Relaxed structures: Pmn21 WTe2(001) on Pna21 BiInO3(010)

5 cells of WTe2(001) on 2 of BiInO3(010), with [010] along [100]; the film is strained by −4.8% and −4.9% in the plane and +5.4% along its normal. The learned potential PET-MAD placed the film on the substrate, for up to three pairs of terminations. DFT then relaxed up to 6 Å on each side of the interface, with the rest of the substrate held and the rest of the film rigid, and the same atoms of each slab alone.

The interface (28 Bi, 28 In, 84 O, 40 Te and 20 W atoms), relaxed in r2SCAN+rVV10:
200
Lattice="5.9716 0 0 0 16.645 0 0 0 46.08" pbc="T T F"
O 4.521 7.03 6.687
O 4.521 15.352 6.687
O 4.237 1.939 6.83
O 4.237 10.261 6.83
O 5.772 4.326 7.206
O 5.772 12.649 7.206
Bi 3.586 3.946 7.39
Bi 3.062 8.303 7.356
Bi 3.586 12.268 7.39
Bi 3.062 16.625 7.356
In 0.149 6.371 7.749
In 0.149 14.693 7.749
In 0.108 2.243 7.801
In 0.108 10.566 7.801
O 2.163 6.227 8.345
O 2.163 14.55 8.345
O 0.465 0.245 8.385
O 0.465 8.568 8.385
O 1.917 2.888 8.609
O 1.917 11.211 8.609
O 4.623 3.124 9.277
O 4.623 11.447 9.277
O 3.402 0.262 9.534
O 3.402 8.584 9.534
O 5.121 6.324 9.658
O 5.121 14.647 9.658
In 2.985 2.256 10.347
In 3.037 6.462 10.288
In 2.985 10.578 10.347
In 3.037 14.785 10.288
Bi 5.676 0.025 10.428
Bi 0.399 4.254 10.407
Bi 5.676 8.348 10.428
Bi 0.399 12.577 10.407
O 2.676 4.474 11.045
O 2.676 12.796 11.045
O 0.992 2.202 11.252
O 0.992 10.524 11.252
O 1.297 7.114 11.448
O 1.297 15.437 11.448
O 4.215 7.118 12.067
O 4.215 15.441 12.067
O 3.966 2.22 12.264
O 3.966 10.543 12.264
O 5.694 4.45 12.518
O 5.694 12.773 12.518
Bi 2.635 0.013 13.168
In 5.971 2.306 13.163
Bi 3.336 4.175 13.154
In 0.001 6.467 13.159
Bi 2.635 8.336 13.168
In 5.971 10.628 13.163
Bi 3.336 12.497 13.154
In 0.001 14.79 13.159
O 0.278 0.289 13.804
O 0.278 8.611 13.804
O 2.005 6.381 14.059
O 2.005 14.704 14.059
O 1.757 2.957 14.255
O 1.757 11.279 14.255
O 4.743 2.957 14.876
O 4.743 11.279 14.876
O 4.991 6.381 15.073
O 4.991 14.704 15.073
O 3.264 0.289 15.327
O 3.264 8.611 15.327
Bi 5.621 0.013 15.963
In 2.985 2.306 15.968
Bi 0.35 4.175 15.978
In 2.987 6.467 15.972
Bi 5.621 8.336 15.963
In 2.985 10.628 15.968
Bi 0.35 12.497 15.978
In 2.987 14.79 15.972
O 2.708 4.45 16.613
O 2.708 12.773 16.613
O 0.981 2.22 16.868
O 0.981 10.543 16.868
O 1.229 7.118 17.064
O 1.229 15.441 17.064
O 4.215 7.118 17.686
O 4.215 15.441 17.686
O 3.966 2.22 17.882
O 3.966 10.543 17.882
O 5.694 4.45 18.137
O 5.694 12.773 18.137
Bi 2.635 0.013 18.787
In 5.971 2.306 18.782
Bi 3.336 4.175 18.772
In 0.001 6.467 18.778
Bi 2.635 8.336 18.787
In 5.971 10.628 18.782
Bi 3.336 12.497 18.772
In 0.001 14.79 18.778
O 0.278 0.289 19.423
O 0.278 8.611 19.423
O 2.005 6.381 19.677
O 2.005 14.704 19.677
O 1.757 2.957 19.874
O 1.757 11.279 19.874
O 4.675 2.955 20.5
O 4.681 11.274 20.495
O 4.974 6.375 20.69
O 4.982 14.695 20.692
O 3.298 0.307 20.899
O 3.283 8.631 20.893
Bi 5.585 0.086 21.526
Bi 0.281 4.197 21.513
Bi 5.579 8.419 21.52
Bi 0.297 12.507 21.514
In 2.979 6.436 21.596
In 2.937 10.621 21.642
In 2.99 14.748 21.593
In 2.932 2.301 21.652
O 0.863 2.172 22.295
O 0.871 10.486 22.289
O 2.573 4.433 22.4
O 2.589 12.749 22.387
O 1.313 7.286 22.639
O 1.341 15.588 22.661
O 4.055 7.052 23.33
O 4.074 15.358 23.334
O 3.805 2.084 23.598
O 5.508 4.421 23.552
O 3.824 10.401 23.574
O 5.541 12.726 23.567
In 5.864 6.421 24.131
In 5.825 2.22 24.174
In 5.838 10.546 24.178
In 5.883 14.722 24.151
Bi 2.909 4.182 24.566
Bi 2.409 8.145 24.553
Bi 2.949 12.468 24.557
Bi 2.435 16.422 24.563
O 0.246 0.17 24.743
O 0.223 8.512 24.755
O 1.734 6.135 25.096
O 1.769 14.414 25.093
O 1.403 2.953 25.27
O 1.476 11.195 25.254
Te 5.389 10.633 27.616
Te 5.402 14.017 27.643
Te 5.376 0.7 27.727
Te 5.399 3.955 27.741
Te 5.387 7.247 27.669
Te 2.38 8.938 28.209
Te 2.389 12.332 28.219
Te 2.381 2.311 28.326
Te 2.377 5.595 28.303
Te 2.387 15.697 28.271
W 0.03 12.312 29.638
W 0.029 8.963 29.65
W 0.044 15.652 29.72
W 0.047 2.312 29.793
W 0.036 5.634 29.754
W 3.845 10.631 29.837
W 3.849 7.287 29.903
W 3.852 13.998 29.874
W 3.864 0.666 29.981
W 3.859 3.969 29.985
Te 1.509 10.642 31.289
Te 1.517 13.948 31.327
Te 1.514 0.635 31.422
Te 1.513 3.992 31.432
Te 1.509 7.335 31.354
Te 4.461 8.994 31.898
Te 4.464 12.293 31.879
Te 4.452 2.314 32.031
Te 4.45 5.672 31.988
Te 4.46 15.601 31.967
Te 1.426 2.317 35.135
Te 1.426 5.646 35.135
Te 1.426 8.975 35.135
Te 1.426 12.304 35.135
Te 1.426 15.633 35.135
Te 4.427 0.652 35.684
Te 4.427 3.981 35.684
Te 4.427 7.31 35.684
Te 4.427 10.639 35.684
Te 4.427 13.968 35.684
W 0.795 0.651 37.174
W 0.795 3.98 37.174
W 0.795 7.309 37.174
W 0.795 10.638 37.174
W 0.795 13.967 37.174
W 2.975 2.316 37.36
W 2.975 5.645 37.36
W 2.975 8.974 37.36
W 2.975 12.303 37.36
W 2.975 15.632 37.36
Te 5.313 2.319 38.854
Te 5.313 5.648 38.854
Te 5.313 8.977 38.854
Te 5.313 12.306 38.854
Te 5.313 15.635 38.854
Te 2.347 0.653 39.395
Te 2.347 3.982 39.395
Te 2.347 7.311 39.395
Te 2.347 10.64 39.395
Te 2.347 13.969 39.395

The strained slab of Pmn21 WTe2(001) alone (40 Te and 20 W atoms), relaxed in r2SCAN+rVV10:
60
Lattice="5.9716 0 0 0 16.645 0 0 0 25.6" pbc="T T F"
Te 5.395 0.644 6.939
Te 5.395 3.973 6.939
Te 5.395 7.302 6.939
Te 5.395 10.631 6.939
Te 5.395 13.96 6.939
Te 2.362 2.309 7.506
Te 2.362 5.638 7.506
Te 2.362 8.966 7.506
Te 2.362 12.296 7.506
Te 2.362 15.624 7.506
W 0.025 2.308 8.975
W 0.025 5.638 8.975
W 0.025 8.967 8.975
W 0.025 12.296 8.975
W 0.025 15.625 8.975
W 3.837 0.644 9.161
W 3.837 3.973 9.161
W 3.837 7.302 9.161
W 3.837 10.631 9.161
W 3.837 13.96 9.161
Te 1.502 0.644 10.628
Te 1.502 3.973 10.628
Te 1.502 7.302 10.628
Te 1.502 10.631 10.628
Te 1.502 13.96 10.628
Te 4.433 2.309 11.201
Te 4.433 5.638 11.201
Te 4.433 8.967 11.201
Te 4.434 12.296 11.201
Te 4.433 15.625 11.201
Te 0.901 2.307 14.406
Te 0.901 5.636 14.406
Te 0.901 8.965 14.406
Te 0.901 12.294 14.406
Te 0.901 15.623 14.406
Te 3.902 0.642 14.955
Te 3.902 3.971 14.955
Te 3.902 7.3 14.955
Te 3.902 10.629 14.955
Te 3.902 13.958 14.955
W 0.27 0.641 16.445
W 0.27 3.97 16.445
W 0.27 7.299 16.445
W 0.27 10.628 16.445
W 0.27 13.957 16.445
W 2.45 2.306 16.631
W 2.45 5.635 16.631
W 2.45 8.964 16.631
W 2.45 12.293 16.631
W 2.45 15.622 16.631
Te 4.787 2.309 18.125
Te 4.787 5.638 18.125
Te 4.787 8.967 18.125
Te 4.787 12.296 18.125
Te 4.787 15.625 18.125
Te 1.822 0.644 18.666
Te 1.822 3.973 18.666
Te 1.822 7.301 18.666
Te 1.822 10.63 18.666
Te 1.822 13.96 18.666
